Relaxed structures from a DFT study of Si on As's site at the Ga core of the 90° Shockley partial in GaAs (F-43m)

They can include metastable forms and reference structures, such as a clean host or a free molecule. Learned potentials proposed many of the starting structures, and made any amorphous part.

The defect in the dipole's cell (As287Ga288Si, charge +3), relaxed in r2SCAN:
576
Lattice="19.6274 -19.6999 0.0151 21.968 19.6999 -0.0305 0 0 16.0337" pbc="T T T"
As 20.427 -16.825 0.03
Ga 22.703 -15.975 0.036
As 15.68 -13.546 0.019
As 22.609 -13.524 0.023
Ga 17.997 -12.719 0.018
Ga 24.877 -12.647 0.018
As 10.983 -10.269 0.029
As 17.97 -10.26 0.005
As 24.869 -10.21 0.005
Ga 13.319 -9.446 0.006
Ga 20.284 -9.436 0.004
Ga 29.509 -6.189 0.011
Ga 8.662 -6.062 0.028
As 29.569 -3.734 0.004
As 8.679 -3.565 0.037
Ga 3.835 -2.87 0.036
Ga 1.117 0.422 0.048
As 35.447 2.817 0.008
As 7.567 3.047 0.021
Ga 37.758 3.699 -0.002
As 16.661 6.127 -0.013
As 30.597 6.099 0.031
As 23.578 6.171 -0.012
Ga 32.937 6.942 0.004
Ga 18.969 6.961 -0.016
Ga 25.914 6.987 -0.002
As 12.133 9.426 -0.015
As 19.011 9.413 -0.006
As 25.963 9.453 -0.001
Ga 14.433 10.213 0.019
Ga 21.315 10.253 -0.01
Ga 28.295 10.282 0.015
As 21.29 12.711 -0.009
As 28.302 12.763 0.004
Ga 16.699 13.463 -0.013
Ga 23.596 13.538 -0.006
As 23.497 15.996 -0.01
Ga 18.866 16.794 -0.015
As 3.473 -0.415 0.124
Ga 30.582 3.614 0.082
As 14.412 12.648 0.063
Ga 31.883 -3.014 0.212
Ga 7.634 0.648 0.157
As 32.44 -0.627 0.726
As 34.734 -0.622 1.744
As 14.992 -0.406 1.849
Ga 10.899 0.642 1.777
As 12.28 -3.653 1.921
As 28.787 -0.471 1.936
As 21.972 -0.413 1.94
Ga 17.351 0.407 1.92
Ga 24.326 0.434 1.908
As 16.985 -16.825 2.024
Ga 19.282 -15.986 2.034
As 19.166 -13.536 2.023
As 26.021 -13.445 2.021
Ga 14.47 -12.765 2.024
Ga 21.463 -12.706 2.026
As 14.47 -10.285 2.017
As 21.435 -10.253 2.009
As 28.296 -10.215 1.992
Ga 16.802 -9.457 2.01
Ga 30.613 -9.487 1.996
Ga 9.817 -9.41 2.034
Ga 23.73 -9.414 2.011
As 30.61 -7.066 2.002
As 16.85 -6.989 1.998
As 23.766 -6.965 1.997
As 9.841 -6.914 2.029
Ga 19.182 -6.166 1.995
Ga 26.07 -6.153 1.996
Ga 12.197 -6.122 1.978
As 5.078 -3.654 2.036
As 19.311 -3.705 1.982
As 26.165 -3.701 1.985
Ga 35.118 -3.04 2.007
Ga 14.665 -2.855 1.957
Ga 21.646 -2.861 1.978
Ga 28.473 -2.926 2.003
Ga 7.415 -2.805 2.05
Ga 39.29 0.425 1.989
As 4.22 2.89 2.03
As 17.668 2.851 1.964
As 24.623 2.879 1.971
As 10.856 3.044 2.004
Ga 34.155 3.562 2.012
Ga 19.991 3.695 1.97
Ga 27.002 3.673 1.988
Ga 6.435 3.834 2.042
Ga 13.18 3.768 1.954
As 20.11 6.147 1.985
As 27.081 6.141 1.995
As 34.099 6.061 2
As 13.241 6.198 1.983
Ga 29.432 6.937 2.04
Ga 15.55 6.968 1.988
Ga 22.426 6.989 1.989
Ga 8.676 7.066 1.963
As 15.574 9.405 2.014
As 22.475 9.446 1.995
As 29.463 9.426 2.018
Ga 17.869 10.231 1.997
Ga 24.795 10.275 1.999
As 17.84 12.679 2.002
As 24.784 12.739 1.998
Ga 20.127 13.518 1.996
Ga 27.107 13.575 2.005
As 20.024 15.972 1.988
Ga 22.305 16.811 1.992
As 21.987 19.269 2.015
Ga 32.899 -6.297 2.11
Ga 4.658 0.453 2.108
As 31.704 2.769 2.136
As 32.864 -3.87 2.237
As 7.124 -0.329 2.289
Ga 31.033 0.396 2.448
As 11.697 -0.395 3.832
Ga 11.159 -2.828 3.941
As 18.486 -0.425 3.932
As 38.092 -0.437 3.927
Ga 14.014 0.44 3.891
Ga 20.85 0.425 3.949
Ga 27.641 0.409 3.891
Ga 35.703 0.408 3.884
As 14.27 2.881 3.943
As 20.438 -16.827 4.037
As 15.675 -13.557 4.024
As 22.609 -13.535 4.032
Ga 17.994 -12.728 4.024
Ga 24.882 -12.681 4.041
As 10.982 -10.277 4.032
As 17.972 -10.27 4.012
As 24.855 -10.244 4.018
Ga 13.311 -9.43 4.019
Ga 20.286 -9.442 4.012
Ga 27.148 -9.446 4.003
As 20.329 -6.985 3.998
As 27.157 -7.019 4
As 13.343 -6.946 4.005
Ga 29.471 -6.323 4.006
Ga 15.693 -6.153 3.996
Ga 22.639 -6.146 3.998
Ga 8.678 -6.04 4.038
As 29.465 -3.911 3.993
As 36.251 -3.772 4.03
As 15.801 -3.682 3.98
As 22.76 -3.692 3.984
Ga 3.825 -2.88 4.033
Ga 18.172 -2.876 3.983
Ga 25.074 -2.863 3.985
As 25.337 -0.413 3.954
Ga 1.16 0.424 4.023
As 28.14 2.831 4.015
As 35.417 2.848 4
As 21.125 2.872 3.971
As 7.533 3.034 4.049
Ga 16.578 3.698 3.966
Ga 23.469 3.707 3.975
Ga 37.755 3.687 3.989
Ga 9.768 3.93 4.015
As 16.67 6.144 3.992
As 23.582 6.166 3.988
As 9.811 6.327 3.976
Ga 32.937 6.928 4.013
Ga 12.126 7.033 3.983
Ga 18.978 6.967 3.988
Ga 25.919 6.986 3.996
As 19.014 9.416 3.997
As 12.131 9.454 3.998
As 25.968 9.455 4
Ga 14.443 10.2 4.026
Ga 21.316 10.254 3.999
Ga 28.301 10.289 4.014
As 21.289 12.709 3.999
As 28.312 12.775 4.008
Ga 16.7 13.479 4.014
Ga 23.593 13.534 3.999
As 23.491 15.991 3.995
Ga 18.868 16.812 3.985
Ga 22.714 -15.982 4.056
As 8.699 -3.523 4.053
As 3.506 -0.418 4.075
Ga 30.566 3.606 4.131
As 30.591 6.092 4.074
As 14.431 12.625 4.072
Ga 31.676 -3.04 4.239
Ga 8.066 0.67 4.418
As 31.155 -0.637 4.767
Ga 10.304 0.713 5.46
As 28.848 -0.618 5.751
As 34.787 -0.487 5.931
As 15.049 -0.438 5.925
Ga 39.269 0.412 5.94
As 10.908 3.024 5.948
Ga 13.192 3.775 5.914
As 16.963 -16.836 6.027
Ga 19.269 -16.002 6.039
As 19.157 -13.549 6.031
Ga 14.508 -12.726 6.03
Ga 21.456 -12.718 6.036
As 14.49 -10.261 6.017
As 21.428 -10.265 6.02
As 28.295 -10.209 6.014
Ga 30.61 -9.473 6.024
Ga 9.818 -9.419 6.038
Ga 16.817 -9.444 6.013
Ga 23.722 -9.425 6.019
As 16.861 -6.982 5.994
As 23.755 -6.98 6.006
As 30.61 -7.046 6.031
As 9.834 -6.922 6.04
Ga 19.191 -6.162 5.998
Ga 26.058 -6.183 6.005
Ga 12.18 -6.1 6.018
As 5.023 -3.703 6.038
As 19.321 -3.703 5.98
As 26.128 -3.741 5.998
As 12.233 -3.601 6.023
Ga 28.43 -3.021 5.977
Ga 14.652 -2.896 6.008
Ga 21.654 -2.858 5.986
Ga 35.092 -2.949 6.017
Ga 7.33 -2.837 6.047
As 21.947 -0.409 5.968
Ga 17.434 0.419 5.959
Ga 24.281 0.446 5.97
As 17.681 2.866 5.976
As 24.6 2.887 5.989
Ga 20.01 3.7 5.981
Ga 26.965 3.699 5.991
Ga 34.234 3.678 6.042
As 34.152 6.14 6.016
As 13.251 6.201 5.979
As 20.114 6.152 5.992
As 27.068 6.158 6.008
Ga 15.556 6.978 5.996
Ga 22.432 6.982 5.994
Ga 29.415 6.963 6.049
Ga 8.671 7.07 5.996
As 15.578 9.412 6.029
As 22.471 9.437 6.002
As 29.455 9.441 6.027
Ga 17.877 10.226 6.002
Ga 24.789 10.256 6.005
As 17.852 12.668 6.006
As 24.764 12.716 6.005
Ga 20.133 13.529 6.001
Ga 27.081 13.538 6.009
As 20.028 15.986 5.993
Ga 22.313 16.822 5.999
As 22.007 19.282 5.989
As 26.025 -13.472 6.054
Ga 32.907 -6.287 6.086
Ga 4.511 0.433 6.129
As 4.218 2.885 6.052
Ga 6.456 3.795 6.069
As 32.877 -3.856 6.168
As 6.811 -0.415 6.202
As 31.905 2.818 6.151
Ga 32.557 0.438 6.459
As 10.431 -0.347 7.768
As 25.491 -0.41 7.913
Ga 27.892 0.423 7.884
Ga 35.944 0.382 7.886
Ga 14.409 0.65 7.947
As 20.428 -16.829 8.049
As 15.681 -13.552 8.035
As 22.612 -13.531 8.042
Ga 17.997 -12.724 8.035
Ga 24.883 -12.656 8.043
As 10.98 -10.27 8.045
As 17.972 -10.265 8.02
As 24.871 -10.216 8.025
Ga 13.315 -9.448 8.022
Ga 20.286 -9.438 8.021
Ga 27.166 -9.397 8.015
As 13.359 -6.97 8
As 20.331 -6.979 8.006
As 27.199 -6.959 8.013
Ga 15.708 -6.18 8.002
Ga 29.51 -6.19 8.028
Ga 8.616 -6.125 8.047
Ga 22.642 -6.141 8.007
As 36.245 -3.797 8.005
As 15.841 -3.714 7.983
As 22.767 -3.683 7.993
As 29.57 -3.735 8.021
Ga 18.201 -2.886 7.987
Ga 25.086 -2.85 7.995
Ga 10.871 -2.813 7.968
As 18.521 -0.435 7.964
As 38.247 -0.443 7.979
Ga 20.851 0.427 7.971
As 35.446 2.815 8.025
As 7.613 2.9 8.038
As 21.127 2.874 7.989
As 28.174 2.859 7.974
As 14.275 3.027 7.975
Ga 16.63 3.748 7.986
Ga 23.466 3.715 7.994
Ga 37.758 3.694 8.015
Ga 9.814 3.854 7.951
As 30.595 6.098 8.048
As 16.687 6.18 8.003
As 23.575 6.168 8.004
As 9.819 6.267 7.985
Ga 32.935 6.94 8.021
Ga 12.127 7.003 7.988
Ga 18.997 6.986 8
Ga 25.91 6.978 8.014
As 12.135 9.426 8.001
As 19.02 9.431 8.011
As 25.951 9.44 8.015
Ga 14.435 10.214 8.035
Ga 21.322 10.261 8.007
Ga 28.28 10.257 8.032
As 21.291 12.716 8.008
As 28.265 12.728 8.022
Ga 16.701 13.464 8.004
Ga 23.596 13.539 8.011
As 23.494 15.996 8.007
Ga 18.869 16.794 8.002
Ga 22.707 -15.984 8.061
As 8.544 -3.65 8.06
Ga 3.829 -2.869 8.054
As 3.479 -0.416 8.148
Ga 1.125 0.417 8.068
Ga 30.581 3.614 8.099
As 14.413 12.649 8.08
Ga 31.883 -3.015 8.229
Ga 7.989 0.437 8.164
As 32.44 -0.627 8.743
As 34.735 -0.623 9.761
Ga 11.037 0.691 9.83
As 12.237 -3.619 9.91
Ga 24.327 0.435 9.927
As 16.983 -16.828 10.041
Ga 19.28 -15.988 10.049
As 19.165 -13.538 10.039
As 26.032 -13.489 10.028
Ga 14.47 -12.772 10.037
Ga 21.462 -12.708 10.04
As 14.472 -10.293 10.025
As 21.435 -10.255 10.025
As 28.295 -10.217 10.01
Ga 16.804 -9.463 10.024
Ga 30.612 -9.49 10.014
Ga 23.729 -9.411 10.024
As 30.611 -7.068 10.018
As 16.856 -6.996 10.011
As 23.767 -6.963 10.013
As 9.83 -6.921 10.046
Ga 19.187 -6.169 10.009
Ga 26.07 -6.151 10.013
Ga 12.18 -6.112 9.978
As 19.32 -3.706 9.997
As 26.165 -3.699 10.003
Ga 35.119 -3.041 10.024
Ga 14.655 -2.895 9.953
Ga 21.653 -2.858 9.994
Ga 28.474 -2.926 10.02
As 28.785 -0.47 9.953
As 15.083 -0.436 9.969
As 21.972 -0.41 9.963
Ga 17.45 0.422 9.967
Ga 39.291 0.423 10.006
As 4.235 2.878 10.045
As 17.685 2.869 9.992
As 24.622 2.88 9.99
As 10.882 3.075 9.996
Ga 34.154 3.56 10.029
Ga 20.01 3.704 9.994
Ga 27.001 3.672 10.006
Ga 6.474 3.773 10.02
Ga 13.2 3.798 10.035
As 27.08 6.139 10.014
As 34.098 6.059 10.017
As 13.25 6.219 10.004
As 20.117 6.155 10.005
Ga 15.562 6.981 10.017
Ga 22.432 6.991 10.009
Ga 8.67 7.064 9.98
As 15.578 9.414 10.033
As 22.474 9.447 10.013
As 29.46 9.422 10.037
Ga 17.873 10.237 10.018
Ga 24.792 10.272 10.018
As 17.841 12.683 10.02
As 24.776 12.734 10.018
Ga 20.129 13.52 10.015
Ga 27.096 13.567 10.029
As 20.025 15.973 10.007
Ga 22.307 16.811 10.013
As 21.987 19.268 10.032
Ga 9.816 -9.417 10.055
Ga 32.899 -6.299 10.127
As 5.055 -3.665 10.061
Ga 7.372 -2.79 10.106
Ga 4.689 0.44 10.128
Ga 29.431 6.934 10.059
As 31.703 2.769 10.153
As 32.864 -3.871 10.254
As 7.104 -0.325 10.304
Ga 31.032 0.396 10.464
As 11.737 -0.404 11.847
As 38.091 -0.437 11.945
Ga 27.64 0.409 11.91
Ga 35.703 0.408 11.901
As 15.674 -13.557 12.04
As 22.609 -13.536 12.044
Ga 17.993 -12.728 12.039
Ga 24.883 -12.685 12.031
As 17.971 -10.27 12.029
As 24.855 -10.247 12.025
Ga 13.312 -9.436 12.021
Ga 20.285 -9.442 12.027
Ga 27.148 -9.447 12.019
As 13.346 -6.955 11.994
As 20.329 -6.984 12.015
As 27.156 -7.02 12.017
Ga 29.47 -6.324 12.022
Ga 15.695 -6.158 12.004
Ga 22.638 -6.145 12.014
As 29.465 -3.911 12.009
As 36.251 -3.772 12.048
As 15.806 -3.687 11.982
As 22.759 -3.691 12.002
Ga 18.176 -2.877 11.989
Ga 25.073 -2.863 12.003
Ga 11.17 -2.84 11.976
As 18.496 -0.426 11.996
As 25.336 -0.412 11.973
Ga 1.157 0.423 12.043
Ga 14.037 0.444 11.986
Ga 20.857 0.425 11.98
As 28.139 2.83 12.034
As 35.416 2.848 12.017
As 14.274 2.887 12
As 21.126 2.873 11.998
Ga 16.582 3.7 12.002
Ga 23.47 3.708 11.996
Ga 37.754 3.687 12.005
Ga 9.774 3.918 12.043
As 16.673 6.145 12.017
As 23.583 6.166 12.009
As 9.815 6.317 11.985
Ga 32.937 6.927 12.03
Ga 12.126 7.035 12.012
Ga 18.98 6.968 12.01
Ga 25.919 6.986 12.015
As 19.015 9.416 12.017
As 12.13 9.456 12.017
As 25.968 9.456 12.019
Ga 14.443 10.2 12.048
Ga 21.316 10.254 12.018
Ga 28.301 10.29 12.033
As 21.289 12.709 12.019
As 28.313 12.777 12.028
Ga 16.7 13.479 12.033
Ga 23.593 13.534 12.021
As 23.49 15.99 12.019
Ga 18.867 16.812 12.003
As 20.437 -16.828 12.052
Ga 22.715 -15.984 12.057
As 10.982 -10.279 12.051
Ga 8.68 -6.037 12.062
As 8.703 -3.519 12.076
Ga 3.823 -2.877 12.061
As 3.498 -0.417 12.083
As 7.552 3.001 12.056
Ga 30.565 3.606 12.149
As 30.59 6.091 12.092
As 14.431 12.625 12.09
Ga 31.676 -3.041 12.256
Ga 8.148 0.639 12.423
As 31.155 -0.637 12.783
Ga 10.35 0.617 13.594
As 28.849 -0.618 13.768
As 34.787 -0.486 13.948
As 16.962 -16.834 14.044
As 19.156 -13.546 14.047
Ga 14.508 -12.723 14.044
Ga 21.456 -12.716 14.047
As 14.488 -10.257 14.03
As 21.427 -10.263 14.035
As 28.297 -10.213 14.029
Ga 30.61 -9.471 14.042
Ga 16.815 -9.44 14.029
Ga 23.722 -9.427 14.029
As 16.857 -6.978 14.011
As 23.754 -6.981 14.021
As 30.609 -7.045 14.048
Ga 19.187 -6.16 14.014
Ga 26.056 -6.184 14.021
Ga 12.202 -6.129 14.014
As 12.284 -3.66 14.012
As 19.313 -3.702 13.997
As 26.127 -3.742 14.015
Ga 28.43 -3.021 13.994
Ga 14.667 -2.873 14
Ga 21.647 -2.86 14.004
Ga 35.091 -2.949 14.035
As 15.008 -0.42 14.026
As 21.949 -0.411 13.996
Ga 17.368 0.409 14.008
Ga 24.281 0.445 13.992
Ga 39.265 0.414 13.959
As 17.668 2.853 14.006
As 24.601 2.887 14.009
As 10.902 2.992 13.953
Ga 19.994 3.694 14.006
Ga 26.965 3.7 14.009
Ga 6.435 3.827 14.03
Ga 13.183 3.766 13.995
As 20.11 6.146 14.013
As 34.153 6.14 14.033
As 13.247 6.195 14.001
As 27.069 6.16 14.026
Ga 15.551 6.971 14.025
Ga 22.428 6.981 14.014
Ga 8.678 7.064 14.008
As 15.577 9.406 14.048
As 22.472 9.437 14.02
As 29.458 9.445 14.044
Ga 17.874 10.223 14.023
Ga 24.792 10.261 14.024
As 17.851 12.666 14.024
As 24.773 12.722 14.024
Ga 20.131 13.527 14.02
Ga 27.092 13.549 14.031
As 20.026 15.984 14.012
Ga 22.309 16.822 14.019
As 22 19.282 14.006
Ga 19.268 -15.999 14.052
As 26.02 -13.449 14.053
Ga 9.819 -9.414 14.057
As 9.846 -6.918 14.056
Ga 32.907 -6.287 14.104
As 5.047 -3.689 14.06
Ga 7.37 -2.839 14.101
Ga 4.496 0.436 14.132
As 4.211 2.89 14.06
Ga 34.234 3.679 14.059
Ga 29.416 6.966 14.068
As 32.876 -3.855 14.185
As 6.819 -0.404 14.194
As 31.905 2.818 14.168
Ga 32.557 0.439 14.475
Si 11.234 -0.333 15.691
As 25.494 -0.412 15.93
Ga 13.673 0.433 15.927
Ga 27.894 0.422 15.901
Ga 35.943 0.384 15.904
Ga 27.168 -9.398 16.029
As 13.364 -6.975 16.019
As 20.326 -6.978 16.023
As 27.199 -6.96 16.029
Ga 15.707 -6.166 16.02
Ga 22.64 -6.145 16.024
As 36.243 -3.797 16.022
As 15.829 -3.705 16.002
As 22.763 -3.686 16.011
Ga 18.184 -2.885 16.004
Ga 25.082 -2.852 16.012
Ga 11.079 -2.72 15.98
As 18.503 -0.436 15.988
As 38.244 -0.442 15.997
Ga 20.832 0.425 15.992
As 14.22 2.86 15.99
As 21.124 2.871 16.007
As 28.176 2.859 15.991
Ga 16.539 3.676 16.005
Ga 23.463 3.717 16.012
Ga 9.853 3.839 15.973
As 9.818 6.258 16
Ga 12.125 7.004 16.006
